Relaxed surfaces of BaSrCoUO6 (P42/n)

Miller indices refer to the conventional cell with roughly a = 8.3 Å, c = 8.3 Å. A slab's termination, or an adsorbate's site, needn't be the most stable one. Unless it was free, the lattice is the bulk crystal's, which may come from another functional.

A (111) slab with O2H added as an adsorbate (8 Ba, 8 Co, 1 H, 50 O, 8 Sr and 8 U atoms, net moment 3 μB), relaxed in r2SCAN+U with the first 22 atoms held:
83
Lattice="11.7477 0 0 5.8674 10.1776 0 0 0 25.3937" pbc="T T F"
Co 11.771 6.577 7.184
O 4.468 0.207 7.304
Co 3.319 1.617 7.256
O 10.039 6.009 7.343
O 13.03 5.316 7.621
Ba 8.658 8.291 7.556
O 10.442 0.668 7.72
Ba 11.484 3.176 7.821
O 3.616 3.336 7.824
O 6.197 8.528 7.95
O 7.358 0.547 7.971
O 1.664 1.148 8.019
O 7.212 5.677 8.008
O 4.031 6.259 7.952
Sr 14.771 8.629 8.015
O 8.781 3.331 8.14
Sr 6.076 3.522 8.14
O 12.086 8.157 8.138
U 0.039 0.01 9.011
U 2.925 5.065 8.973
U 8.839 5.123 9.008
U 11.716 10.121 8.983
O 8.889 6.971 9.936
O 5.719 1.845 9.958
O 16.018 9.208 10.028
O 10.554 4.574 10.054
Ba 5.937 6.855 10.143
O 10.174 9.535 10.122
Ba 8.75 1.654 10.241
O 11.498 1.705 10.2
O 13.491 3.901 10.153
O 4.575 4.559 10.198
O 14.206 6.737 10.247
Sr 11.693 6.839 10.415
Sr 2.823 1.596 10.462
O 7.519 4.304 10.497
O 13.045 9.418 10.501
O 7.245 9.546 10.481
Co 5.841 3.413 11.409
Co 11.724 3.441 11.438
Co 14.648 8.478 11.392
Co 8.798 8.447 11.462
Ba 14.676 5.087 12.434
O 4.424 7.492 12.412
O 10.5 7.642 12.398
O 4.159 2.465 12.511
O 10.094 2.864 12.543
O 9.08 0.024 12.613
Sr 11.746 0.116 12.626
O 7.466 7.327 12.558
Ba 11.637 10.157 12.616
O 7.133 2.34 12.656
O 13.052 2.308 12.729
Sr 8.68 5.066 12.717
O 12.013 5.172 12.674
O 5.714 4.885 12.908
O 8.829 10.067 12.929
O 13.292 7.715 13.271
U 8.772 1.716 13.776
U 5.771 6.792 13.783
U 2.975 1.729 13.982
U 11.655 6.832 13.982
O 5.858 8.661 14.543
O 10.046 5.991 14.606
O 10.352 1.073 14.807
O 8.513 3.376 14.83
Ba 11.64 3.367 14.945
Sr 6.054 3.494 14.882
O 2.879 3.649 14.891
O 7.421 0.507 14.992
Sr 15.068 8.83 14.983
O 4.853 1.266 15.093
O 7.027 6.007 15.064
Ba 8.481 8.4 15.105
O 11.095 8.626 15.116
O 4.1 6.46 15.166
O 1.791 0.959 15.261
Co 14.447 5.401 15.611
O 12.648 5.811 15.65
Co 11.8 10.132 15.85
H 12.84 7.448 16.735
O 13.453 8.193 16.908
O 12.605 9.312 17.245

A (111) slab with O2H added as an adsorbate (8 Ba, 8 Co, 1 H, 50 O, 8 Sr and 8 U atoms, net moment 1 μB), relaxed in r2SCAN+U with the first 22 atoms held:
83
Lattice="11.7477 0 0 5.8674 10.1776 0 0 0 25.3937" pbc="T T F"
Co 11.771 6.577 7.184
O 4.468 0.207 7.304
Co 3.319 1.617 7.256
O 10.039 6.009 7.343
O 13.03 5.316 7.621
Ba 8.658 8.291 7.556
O 10.442 0.668 7.72
Ba 11.484 3.176 7.821
O 3.616 3.336 7.824
O 6.197 8.528 7.95
O 7.358 0.547 7.971
O 1.664 1.148 8.019
O 7.212 5.677 8.008
O 4.031 6.259 7.952
Sr 14.771 8.629 8.015
O 8.781 3.331 8.14
Sr 6.076 3.522 8.14
O 12.086 8.157 8.138
U 0.039 0.01 9.011
U 2.925 5.065 8.973
U 8.839 5.123 9.008
U 11.716 10.121 8.983
O 8.887 6.97 9.936
O 5.719 1.845 9.961
O 16.018 9.206 10.03
O 10.558 4.576 10.051
Ba 5.936 6.856 10.145
O 10.176 9.537 10.126
Ba 8.751 1.654 10.242
O 11.502 1.705 10.199
O 13.491 3.902 10.156
O 4.573 4.558 10.201
O 14.206 6.734 10.251
Sr 11.693 6.838 10.414
Sr 2.822 1.595 10.462
O 7.519 4.303 10.497
O 13.047 9.419 10.5
O 7.245 9.544 10.477
Co 5.844 3.411 11.416
Co 11.729 3.447 11.434
Co 14.648 8.479 11.397
Co 8.791 8.443 11.465
Ba 2.927 5.08 12.438
O 4.417 7.48 12.416
O 10.491 7.636 12.388
O 4.16 2.453 12.517
O 10.096 2.873 12.521
O 9.082 0.021 12.624
Sr 11.76 0.114 12.629
O 7.453 7.32 12.557
Ba 11.63 10.157 12.601
O 7.129 2.333 12.666
O 13.054 2.318 12.732
Sr 8.689 5.08 12.709
O 12.017 5.182 12.68
O 5.707 4.872 12.922
O 8.809 10.068 12.925
O 13.276 7.748 13.284
U 8.795 1.733 13.772
U 5.765 6.784 13.79
U 2.97 1.724 13.985
U 11.644 6.844 13.987
O 5.852 8.659 14.542
O 10.045 5.986 14.609
O 10.39 1.092 14.785
O 8.542 3.406 14.806
Ba 11.648 3.388 14.949
Sr 6.076 3.465 14.884
O 2.879 3.647 14.902
Sr 15.086 8.852 14.974
O 7.491 0.59 15.069
O 4.844 1.228 15.09
O 7.014 6.003 15.076
Ba 8.461 8.401 15.137
O 11.03 8.616 15.096
O 4.092 6.484 15.179
O 1.783 0.963 15.265
Co 14.448 5.405 15.603
O 12.654 5.84 15.666
Co 11.827 10.112 15.821
H 12.84 7.443 16.72
O 13.419 8.221 16.895
O 12.534 9.279 17.283

A (111) slab with O2H added as an adsorbate (8 Ba, 8 Co, 1 H, 50 O, 8 Sr and 8 U atoms, net moment 1 μB), relaxed in r2SCAN+U with the first 22 atoms held:
83
Lattice="11.7477 0 0 5.8674 10.1776 0 0 0 25.3937" pbc="T T F"
Co 11.771 6.577 7.184
O 4.468 0.207 7.304
Co 3.319 1.617 7.256
O 10.039 6.009 7.343
O 13.03 5.316 7.621
Ba 8.658 8.291 7.556
O 10.442 0.668 7.72
Ba 11.484 3.176 7.821
O 3.616 3.336 7.824
O 6.197 8.528 7.95
O 7.358 0.547 7.971
O 1.664 1.148 8.019
O 7.212 5.677 8.008
O 4.031 6.259 7.952
Sr 14.771 8.629 8.015
O 8.781 3.331 8.14
Sr 6.076 3.522 8.14
O 12.086 8.157 8.138
U 0.039 0.01 9.011
U 2.925 5.065 8.973
U 8.839 5.123 9.008
U 11.716 10.121 8.983
O 8.876 6.972 9.932
O 5.708 1.847 9.972
O 16.018 9.199 10.014
O 10.556 4.578 10.052
Ba 5.944 6.853 10.143
O 10.172 9.535 10.122
Ba 8.754 1.649 10.234
O 11.494 1.706 10.194
O 13.49 3.905 10.157
O 4.572 4.557 10.208
O 14.205 6.736 10.244
Sr 11.704 6.836 10.396
Sr 2.823 1.601 10.481
O 7.519 4.302 10.495
O 13.046 9.425 10.489
O 7.247 9.549 10.489
Co 5.849 3.414 11.414
Co 11.726 3.437 11.437
Co 14.662 8.473 11.398
Co 8.798 8.444 11.461
Ba 14.676 5.088 12.445
O 4.43 7.495 12.419
O 10.5 7.624 12.36
O 10.093 2.884 12.537
O 9.118 0.018 12.581
Sr 11.762 0.097 12.644
O 4.169 2.472 12.59
O 7.467 7.339 12.576
Ba 11.626 10.161 12.592
O 7.128 2.331 12.66
O 13.059 2.287 12.706
Sr 8.678 5.069 12.711
O 12.019 5.158 12.692
O 5.733 4.886 12.907
O 8.844 10.075 12.956
O 13.302 7.708 13.221
U 8.788 1.708 13.757
U 5.771 6.786 13.792
U 2.945 1.732 14.013
U 11.648 6.842 13.958
O 10.031 6.005 14.597
O 5.84 8.642 14.569
O 10.367 1.073 14.784
O 8.512 3.361 14.836
O 7.453 0.465 14.923
Sr 6.081 3.509 14.898
O 2.737 3.65 14.895
Sr 15.031 8.797 14.931
Ba 11.61 3.4 14.951
O 11.064 8.657 14.987
O 7.015 5.993 15.083
O 4.078 6.421 15.145
Ba 8.478 8.379 15.129
O 1.744 0.941 15.25
O 4.797 1.337 15.286
Co 14.398 5.407 15.616
O 12.623 5.892 15.678
Co 11.771 10.17 15.838
H 12.761 7.586 16.808
O 13.32 8.381 16.942
O 12.385 9.398 17.408

A (111) slab (8 Ba, 8 Co, 48 O, 8 Sr and 8 U atoms), relaxed in r2SCAN+U with the first 22 atoms held:
80
Lattice="11.7477 0 0 5.8674 10.1776 0 0 0 25.3937" pbc="T T F"
Co 11.771 6.577 7.184
O 4.468 0.207 7.304
Co 3.319 1.617 7.256
O 10.039 6.009 7.343
O 13.03 5.316 7.621
Ba 8.658 8.291 7.556
O 10.442 0.668 7.72
Ba 11.484 3.176 7.821
O 3.616 3.336 7.824
O 6.197 8.528 7.95
O 7.358 0.547 7.971
O 1.664 1.148 8.019
O 7.212 5.677 8.008
O 4.031 6.259 7.952
Sr 14.771 8.629 8.015
O 8.781 3.331 8.14
Sr 6.076 3.522 8.14
O 12.086 8.157 8.138
U 0.039 0.01 9.011
U 2.925 5.065 8.973
U 8.839 5.123 9.008
U 11.716 10.121 8.983
O 8.894 6.971 9.937
O 5.738 1.841 9.983
O 16.02 9.197 10.025
O 13.488 3.907 10.146
O 10.553 4.575 10.051
Ba 5.944 6.854 10.146
O 10.18 9.535 10.135
O 11.49 1.704 10.2
O 4.582 4.563 10.195
O 14.202 6.743 10.244
Ba 8.749 1.66 10.262
Sr 11.691 6.84 10.439
Sr 2.81 1.605 10.459
O 7.526 4.295 10.511
O 13.046 9.423 10.489
O 7.249 9.548 10.475
Co 5.842 3.412 11.429
Co 11.707 3.442 11.441
Co 14.657 8.472 11.391
Co 8.807 8.457 11.463
Ba 14.667 5.097 12.424
O 10.498 7.664 12.435
O 4.147 2.499 12.487
O 7.473 7.334 12.541
O 4.406 7.515 12.472
O 9.072 0.021 12.602
Sr 11.768 0.124 12.626
O 10.062 2.872 12.55
Ba 11.628 10.173 12.556
O 13.042 2.297 12.688
Sr 8.706 5.061 12.727
O 11.999 5.178 12.656
O 7.105 2.33 12.761
O 5.724 4.906 12.909
O 8.863 10.079 12.922
O 13.304 7.723 13.231
U 8.789 1.697 13.824
U 5.81 6.793 13.791
U 2.962 1.766 13.965
U 11.669 6.827 14.002
O 5.897 8.65 14.549
O 10.063 5.957 14.622
O 10.425 1.053 14.746
O 2.759 3.689 14.834
Sr 15.089 8.755 14.782
O 8.542 3.339 14.912
Ba 11.644 3.389 14.943
Sr 6.098 3.567 14.923
O 7.096 6.003 15.042
O 7.622 0.398 15.147
Ba 8.534 8.409 15.079
O 1.794 0.957 15.239
O 4.779 1.479 15.154
O 4.178 6.43 15.245
O 11.138 8.556 15.208
Co 14.468 5.421 15.586
O 12.679 5.801 15.598
Co 5.874 0.061 15.671

A (111) slab with OH added as an adsorbate (8 Ba, 8 Co, 1 H, 49 O, 8 Sr and 8 U atoms, net moment 3 μB), relaxed in r2SCAN+U with the first 22 atoms held:
82
Lattice="11.7477 0 0 5.8674 10.1776 0 0 0 25.3937" pbc="T T F"
Co 5.896 0.026 7.184
Co 14.51 5.3 7.213
O 12.787 5.88 7.44
O 7.626 0.347 7.749
O 1.846 0.951 7.722
O 7.073 6.016 7.729
O 4.124 6.381 7.775
Ba 8.578 8.377 7.839
O 4.814 1.393 7.856
O 11.211 8.554 7.857
O 8.513 3.324 7.969
Ba 11.682 3.37 8.011
Sr 6.114 3.553 7.994
O 10.427 1.06 8.071
O 2.882 3.631 8.078
Sr 15.094 8.726 8.122
O 10.147 5.932 8.323
O 5.89 8.637 8.274
U 2.989 1.721 9.044
U 8.819 1.689 9.047
U 11.728 6.806 9.043
U 5.863 6.787 9.065
O 13.361 7.737 9.853
O 5.86 4.915 10.03
O 7.142 2.285 10.144
O 8.98 10.058 10.097
Sr 8.724 5.045 10.229
O 7.557 7.376 10.234
O 9.117 0.021 10.279
Sr 11.765 0.047 10.281
O 1.316 2.271 10.264
O 10.109 2.872 10.282
O 12.113 5.132 10.32
O 4.508 7.515 10.432
Ba 11.726 10.133 10.425
O 4.171 2.553 10.464
Ba 3.015 5.121 10.513
O 10.561 7.593 10.602
Co 11.729 3.422 11.44
Co 5.851 3.356 11.486
Co 8.86 8.401 11.469
Co 14.695 8.466 11.525
O 7.512 4.088 12.446
O 7.383 9.557 12.408
Sr 2.856 1.636 12.454
O 11.59 1.723 12.64
Sr 11.773 6.777 12.622
O 13.181 9.467 12.601
Ba 8.843 1.633 12.652
O 10.558 4.526 12.729
O 14.298 6.706 12.689
O 16.169 9.204 12.748
O 4.602 4.523 12.837
Ba 5.964 6.834 12.759
O 8.76 6.829 12.82
O 5.453 1.658 12.872
O 13.572 3.906 13.002
O 10.362 9.08 13.095
U 0.13 0.042 13.826
U 8.878 5.075 13.842
U 2.99 5.131 14.089
U 11.747 10.096 14.08
Sr 6.125 3.403 14.703
O 1.714 1.159 14.844
O 8.961 3.354 14.786
O 7.224 0.999 14.911
O 7.266 5.62 14.873
O 6.214 8.571 14.896
Sr 14.939 8.709 14.874
O 10.422 0.695 15.006
O 4.088 6.42 14.97
Ba 11.616 3.288 15.069
O 12.544 8.326 15.134
O 12.933 5.621 15.212
O 10.292 5.986 15.253
O 3.724 3.547 15.429
Ba 8.72 8.259 15.437
O 4.41 0.276 15.615
Co 3.323 1.777 15.586
Co 11.763 6.855 15.861
O 10.844 7.772 17.135
H 11.266 8.638 17.234

A (111) slab with OH added as an adsorbate (8 Ba, 8 Co, 1 H, 49 O, 8 Sr and 8 U atoms, net moment 1 μB), relaxed in r2SCAN+U with the first 22 atoms held:
82
Lattice="11.7477 0 0 5.8674 10.1776 0 0 0 25.3937" pbc="T T F"
Co 5.896 0.026 7.184
Co 14.51 5.3 7.213
O 12.787 5.88 7.44
O 7.626 0.347 7.749
O 1.846 0.951 7.722
O 7.073 6.016 7.729
O 4.124 6.381 7.775
Ba 8.578 8.377 7.839
O 4.814 1.393 7.856
O 11.211 8.554 7.857
O 8.513 3.324 7.969
Ba 11.682 3.37 8.011
Sr 6.114 3.553 7.994
O 10.427 1.06 8.071
O 2.882 3.631 8.078
Sr 15.094 8.726 8.122
O 10.147 5.932 8.323
O 5.89 8.637 8.274
U 2.989 1.721 9.044
U 8.819 1.689 9.047
U 11.728 6.806 9.043
U 5.863 6.787 9.065
O 13.359 7.737 9.851
O 5.854 4.913 10.026
O 7.142 2.287 10.146
O 8.974 10.057 10.101
Sr 8.724 5.041 10.227
O 7.557 7.368 10.243
O 9.115 0.022 10.278
Sr 11.765 0.049 10.277
O 1.316 2.272 10.259
O 10.11 2.873 10.284
O 12.112 5.133 10.323
O 4.512 7.521 10.431
Ba 11.722 10.134 10.425
O 4.173 2.549 10.465
Ba 3.019 5.116 10.503
O 10.557 7.591 10.602
Co 11.729 3.427 11.444
Co 5.854 3.361 11.488
Co 8.859 8.398 11.475
Co 14.695 8.467 11.528
O 7.52 4.11 12.433
O 7.373 9.55 12.413
Sr 2.865 1.624 12.455
Ba 8.836 1.64 12.649
O 11.592 1.731 12.638
Sr 11.789 6.775 12.61
O 13.171 9.455 12.593
O 10.561 4.539 12.745
O 14.31 6.697 12.659
O 4.61 4.522 12.839
Ba 5.958 6.84 12.762
O 16.155 9.219 12.755
O 5.469 1.662 12.875
O 8.768 6.853 12.861
O 13.584 3.898 12.979
O 10.36 9.092 13.098
U 0.121 0.051 13.825
U 8.871 5.08 13.856
U 2.98 5.134 14.072
U 11.757 10.093 14.082
Sr 6.113 3.4 14.705
O 1.717 1.144 14.844
O 8.937 3.347 14.775
O 7.245 0.986 14.906
O 7.242 5.614 14.869
O 6.179 8.577 14.902
Sr 14.954 8.73 14.911
O 10.425 0.719 15.012
O 4.06 6.424 14.97
Ba 11.602 3.297 15.069
O 12.881 5.651 15.116
O 12.563 8.34 15.158
O 10.254 5.941 15.33
O 3.699 3.56 15.43
Ba 8.699 8.277 15.41
O 4.422 0.299 15.611
Co 3.315 1.786 15.588
Co 11.732 6.867 15.84
O 10.812 7.819 17.083
H 11.232 8.688 17.148

A (111) slab with OH added as an adsorbate (8 Ba, 8 Co, 1 H, 49 O, 8 Sr and 8 U atoms, net moment 1 μB), relaxed in r2SCAN+U with the first 22 atoms held:
82
Lattice="11.7477 0 0 5.8674 10.1776 0 0 0 25.3937" pbc="T T F"
Co 5.896 0.026 7.184
Co 14.51 5.3 7.213
O 12.787 5.88 7.44
O 7.626 0.347 7.749
O 1.846 0.951 7.722
O 7.073 6.016 7.729
O 4.124 6.381 7.775
Ba 8.578 8.377 7.839
O 4.814 1.393 7.856
O 11.211 8.554 7.857
O 8.513 3.324 7.969
Ba 11.682 3.37 8.011
Sr 6.114 3.553 7.994
O 10.427 1.06 8.071
O 2.882 3.631 8.078
Sr 15.094 8.726 8.122
O 10.147 5.932 8.323
O 5.89 8.637 8.274
U 2.989 1.721 9.044
U 8.819 1.689 9.047
U 11.728 6.806 9.043
U 5.863 6.787 9.065
O 13.37 7.73 9.868
O 5.873 4.916 10.041
O 7.144 2.284 10.144
O 8.989 10.059 10.082
Sr 8.723 5.058 10.229
O 7.555 7.395 10.202
O 9.122 0.022 10.288
Sr 11.766 0.043 10.278
O 1.32 2.266 10.282
O 10.107 2.866 10.278
O 12.12 5.117 10.303
O 4.503 7.504 10.447
Ba 11.733 10.132 10.411
O 4.17 2.552 10.471
Ba 3.011 5.126 10.561
O 10.57 7.607 10.582
Co 11.722 3.398 11.414
Co 8.86 8.416 11.441
Co 5.858 3.359 11.496
Co 14.698 8.454 11.525
O 7.366 9.56 12.362
Sr 2.866 1.612 12.455
O 7.526 4.055 12.467
O 13.176 9.453 12.603
Ba 8.864 1.624 12.657
O 11.592 1.695 12.657
O 10.592 4.477 12.694
O 8.763 6.759 12.659
Sr 11.722 6.824 12.651
O 14.262 6.686 12.795
Ba 6.001 6.833 12.765
O 16.174 9.17 12.771
O 5.478 1.691 12.885
O 4.629 4.553 12.864
O 10.319 9.16 13.012
O 13.624 3.889 13.128
U 0.165 0.006 13.834
U 8.935 5.081 13.79
U 11.717 10.105 14.055
U 3.045 5.111 14.175
Sr 6.222 3.404 14.712
O 1.736 1.173 14.837
O 9.022 3.384 14.807
Sr 14.856 8.717 14.809
O 7.237 0.948 14.915
O 7.372 5.668 14.876
O 10.422 6.183 14.945
O 6.364 8.552 14.885
O 10.457 0.625 15.035
O 4.107 6.443 15.023
O 12.418 8.267 15.046
Ba 11.642 3.217 15.079
O 3.857 3.53 15.454
O 4.402 0.253 15.607
Co 3.35 1.781 15.572
O 13.071 5.415 15.592
Ba 8.814 8.204 15.626
Co 11.917 6.739 15.951
O 10.843 7.321 17.381
H 11.298 7.79 18.085

A (111) slab with O added as an adsorbate (8 Ba, 8 Co, 49 O, 8 Sr and 8 U atoms), relaxed in r2SCAN+U with the first 22 atoms held:
81
Lattice="11.7477 0 0 5.8674 10.1776 0 0 0 25.3937" pbc="T T F"
Co 5.896 0.026 7.184
Co 14.51 5.3 7.213
O 12.787 5.88 7.44
O 7.626 0.347 7.749
O 1.846 0.951 7.722
O 7.073 6.016 7.729
O 4.124 6.381 7.775
Ba 8.578 8.377 7.839
O 4.814 1.393 7.856
O 11.211 8.554 7.857
O 8.513 3.324 7.969
Ba 11.682 3.37 8.011
Sr 6.114 3.553 7.994
O 10.427 1.06 8.071
O 2.882 3.631 8.078
Sr 15.094 8.726 8.122
O 10.147 5.932 8.323
O 5.89 8.637 8.274
U 2.989 1.721 9.044
U 8.819 1.689 9.047
U 11.728 6.806 9.043
U 5.863 6.787 9.065
O 13.371 7.734 9.851
O 5.872 4.915 10.037
O 7.142 2.281 10.146
O 8.984 10.059 10.088
Sr 8.731 5.062 10.234
O 7.557 7.392 10.209
O 9.126 0.022 10.286
Sr 11.766 0.045 10.27
O 1.318 2.266 10.273
O 10.106 2.87 10.279
O 12.115 5.114 10.302
O 4.507 7.51 10.442
Ba 11.73 10.125 10.404
O 4.17 2.554 10.468
Ba 3.008 5.125 10.53
O 10.569 7.591 10.595
Co 11.722 3.407 11.422
Co 5.854 3.358 11.489
Co 8.86 8.413 11.452
Co 14.692 8.456 11.527
Sr 2.859 1.609 12.447
O 7.356 9.555 12.374
O 7.518 4.058 12.462
O 11.579 1.699 12.645
O 13.168 9.47 12.583
Ba 8.849 1.622 12.652
O 10.57 4.488 12.716
O 14.267 6.691 12.727
O 8.755 6.769 12.708
Sr 11.73 6.808 12.686
Ba 5.983 6.846 12.767
O 16.153 9.172 12.788
O 5.467 1.688 12.88
O 4.626 4.549 12.852
O 10.304 9.155 13.01
O 13.607 3.896 13.065
U 0.145 0.017 13.832
U 8.899 5.075 13.81
U 11.715 10.099 14.044
U 3.022 5.135 14.119
Sr 6.174 3.394 14.713
O 1.712 1.19 14.83
O 8.987 3.377 14.806
O 7.234 0.941 14.907
O 7.32 5.64 14.874
O 6.341 8.567 14.898
Sr 14.853 8.74 14.861
O 10.446 0.655 15.032
O 10.378 6.138 15.024
O 4.09 6.461 14.978
O 12.426 8.242 14.978
Ba 11.636 3.246 15.052
O 3.789 3.569 15.445
O 12.981 5.564 15.373
O 4.387 0.296 15.569
Co 3.319 1.81 15.571
Ba 8.807 8.253 15.579
Co 11.818 6.788 15.981
O 10.971 7.502 17.189

A (111) slab with O added as an adsorbate (8 Ba, 8 Co, 49 O, 8 Sr and 8 U atoms, net moment 2 μB), relaxed in r2SCAN+U with the first 22 atoms held:
81
Lattice="11.7477 0 0 5.8674 10.1776 0 0 0 25.3937" pbc="T T F"
Co 5.896 0.026 7.184
Co 14.51 5.3 7.213
O 12.787 5.88 7.44
O 7.626 0.347 7.749
O 1.846 0.951 7.722
O 7.073 6.016 7.729
O 4.124 6.381 7.775
Ba 8.578 8.377 7.839
O 4.814 1.393 7.856
O 11.211 8.554 7.857
O 8.513 3.324 7.969
Ba 11.682 3.37 8.011
Sr 6.114 3.553 7.994
O 10.427 1.06 8.071
O 2.882 3.631 8.078
Sr 15.094 8.726 8.122
O 10.147 5.932 8.323
O 5.89 8.637 8.274
U 2.989 1.721 9.044
U 8.819 1.689 9.047
U 11.728 6.806 9.043
U 5.863 6.787 9.065
O 13.373 7.735 9.858
O 5.877 4.916 10.052
O 8.987 10.063 10.084
O 7.141 2.275 10.153
Sr 8.741 5.085 10.246
O 7.546 7.422 10.186
Sr 0.017 0.029 10.284
O 9.134 0.022 10.292
O 1.318 2.253 10.289
O 10.103 2.859 10.29
O 12.118 5.102 10.29
Ba 11.743 10.109 10.41
O 4.174 2.559 10.472
Ba 3.001 5.146 10.545
O 4.511 7.513 10.45
O 10.572 7.584 10.578
Co 11.728 3.396 11.419
Co 8.864 8.412 11.433
Co 5.857 3.359 11.481
Co 14.705 8.468 11.535
Sr 2.852 1.629 12.421
O 7.353 9.567 12.378
O 7.479 4.02 12.505
O 8.732 6.68 12.541
O 13.209 9.524 12.605
Ba 8.869 1.619 12.672
O 11.592 1.668 12.689
O 10.586 4.443 12.708
Sr 11.717 6.795 12.705
O 14.275 6.729 12.761
Ba 5.993 6.843 12.786
O 16.198 9.155 12.814
O 5.426 1.687 12.946
O 4.604 4.545 12.894
O 10.346 9.199 12.861
O 13.597 3.92 13.036
U 8.905 5.082 13.777
U 0.194 0.001 13.869
U 11.657 10.078 14.033
U 3.001 5.117 14.138
Sr 6.213 3.404 14.726
O 1.776 1.353 14.809
O 8.984 3.391 14.829
Sr 14.784 8.691 14.785
O 7.357 5.697 14.912
O 10.317 6.201 14.914
O 12.315 8.274 14.904
O 6.465 8.587 14.926
O 7.11 0.924 14.985
O 4.091 6.417 15.018
O 10.489 0.598 15.065
Ba 11.615 3.29 15.067
O 13.052 5.51 15.364
Co 3.358 1.656 15.547
O 3.746 3.358 15.463
O 4.132 0.109 15.639
Co 11.811 6.787 16.055
Ba 8.709 7.891 16.139
O 10.911 7.219 17.424

A (111) slab with O added as an adsorbate (8 Ba, 8 Co, 49 O, 8 Sr and 8 U atoms, net moment 2 μB), relaxed in r2SCAN+U with the first 22 atoms held:
81
Lattice="11.7477 0 0 5.8674 10.1776 0 0 0 25.3937" pbc="T T F"
Co 5.896 0.026 7.184
Co 14.51 5.3 7.213
O 12.787 5.88 7.44
O 7.626 0.347 7.749
O 1.846 0.951 7.722
O 7.073 6.016 7.729
O 4.124 6.381 7.775
Ba 8.578 8.377 7.839
O 4.814 1.393 7.856
O 11.211 8.554 7.857
O 8.513 3.324 7.969
Ba 11.682 3.37 8.011
Sr 6.114 3.553 7.994
O 10.427 1.06 8.071
O 2.882 3.631 8.078
Sr 15.094 8.726 8.122
O 10.147 5.932 8.323
O 5.89 8.637 8.274
U 2.989 1.721 9.044
U 8.819 1.689 9.047
U 11.728 6.806 9.043
U 5.863 6.787 9.065
O 13.37 7.732 9.849
O 5.858 4.915 10.04
O 8.983 10.07 10.108
O 7.142 2.275 10.156
O 7.556 7.403 10.201
O 9.132 0.021 10.285
Sr 11.75 0.034 10.285
O 1.319 2.249 10.285
O 10.111 2.857 10.283
Sr 8.761 5.096 10.258
O 12.121 5.103 10.286
O 4.514 7.517 10.447
Ba 11.74 10.111 10.389
O 4.171 2.548 10.478
Ba 3.005 5.138 10.54
O 10.558 7.568 10.59
Co 11.73 3.398 11.42
Co 8.854 8.432 11.441
Co 5.859 3.368 11.486
Co 14.695 8.459 11.531
Sr 2.86 1.582 12.412
O 7.335 9.564 12.414
O 7.491 4.067 12.475
O 8.747 6.755 12.638
O 13.176 9.496 12.551
Ba 8.856 1.628 12.655
O 11.586 1.682 12.688
O 10.558 4.47 12.678
O 14.271 6.711 12.738
Sr 11.738 6.803 12.703
Ba 5.988 6.859 12.792
O 16.163 9.165 12.809
O 5.467 1.715 12.942
O 4.617 4.55 12.882
O 10.294 9.264 12.908
O 13.616 3.882 13.034
U 8.899 5.094 13.783
U 0.137 0.014 13.876
U 11.701 10.101 14.02
U 3.017 5.108 14.124
Sr 6.239 3.4 14.749
O 8.96 3.39 14.803
Sr 14.783 8.687 14.813
O 7.219 0.897 14.927
O 7.35 5.693 14.902
O 12.317 8.283 14.895
O 6.378 8.605 14.947
O 10.427 0.62 15.049
O 1.678 1.347 14.953
O 10.373 6.121 14.969
O 4.095 6.425 14.997
Ba 11.593 3.329 15.063
O 13.081 5.505 15.328
O 3.84 3.373 15.475
Co 3.278 1.71 15.62
O 4.295 0.278 15.666
Ba 8.798 8.048 15.926
Co 11.806 6.767 16.008
O 10.851 7.357 17.298

A (111) slab with O added as an adsorbate (8 Ba, 8 Co, 49 O, 8 Sr and 8 U atoms, net moment 4 μB), relaxed in r2SCAN+U with the first 22 atoms held:
81
Lattice="11.7477 0 0 5.8674 10.1776 0 0 0 25.3937" pbc="T T F"
Co 5.896 0.026 7.184
Co 14.51 5.3 7.213
O 12.787 5.88 7.44
O 7.626 0.347 7.749
O 1.846 0.951 7.722
O 7.073 6.016 7.729
O 4.124 6.381 7.775
Ba 8.578 8.377 7.839
O 4.814 1.393 7.856
O 11.211 8.554 7.857
O 8.513 3.324 7.969
Ba 11.682 3.37 8.011
Sr 6.114 3.553 7.994
O 10.427 1.06 8.071
O 2.882 3.631 8.078
Sr 15.094 8.726 8.122
O 10.147 5.932 8.323
O 5.89 8.637 8.274
U 2.989 1.721 9.044
U 8.819 1.689 9.047
U 11.728 6.806 9.043
U 5.863 6.787 9.065
O 13.386 7.741 9.89
O 5.864 4.931 10.034
O 7.147 2.277 10.13
O 8.981 10.045 10.055
O 7.53 7.406 10.186
Sr 11.78 0.059 10.275
O 1.325 2.265 10.28
O 10.111 2.845 10.27
Sr 8.77 5.084 10.27
O 12.111 5.103 10.269
O 15.004 10.17 10.301
Ba 11.724 10.117 10.376
O 4.18 2.544 10.467
Ba 2.998 5.12 10.541
O 4.443 7.546 10.456
O 10.564 7.568 10.561
Co 11.743 3.385 11.423
Co 8.863 8.418 11.432
Co 5.862 3.357 11.489
Co 14.721 8.476 11.553
O 7.348 9.563 12.341
Sr 2.892 1.609 12.476
O 7.514 4.043 12.464
O 13.278 9.395 12.461
O 11.565 1.65 12.64
O 8.748 6.712 12.565
Ba 8.865 1.642 12.675
O 10.576 4.448 12.67
Sr 11.732 6.778 12.69
O 14.302 6.77 12.701
O 16.137 9.092 12.741
O 4.634 4.545 12.838
Ba 6.015 6.821 12.786
O 10.354 9.213 12.803
O 5.526 1.682 12.87
O 13.61 3.913 13.013
U 8.921 5.084 13.782
U 6.045 10.169 13.836
U 11.686 10.069 13.98
U 3.042 5.111 14.119
Sr 6.211 3.395 14.73
O 1.702 1.255 14.791
O 9.014 3.378 14.81
O 12.322 8.251 14.836
Sr 14.787 8.672 14.804
O 7.211 0.851 14.899
O 7.356 5.668 14.888
O 10.357 6.183 14.895
O 6.445 8.577 14.89
O 10.437 0.574 14.998
O 4.13 6.438 14.971
Ba 11.655 3.271 15.055
O 13.087 5.507 15.343
O 3.822 3.487 15.385
O 4.262 0.171 15.463
Co 3.324 1.735 15.552
Co 11.842 6.771 16.035
Ba 8.828 8.065 15.984
O 10.949 7.298 17.371
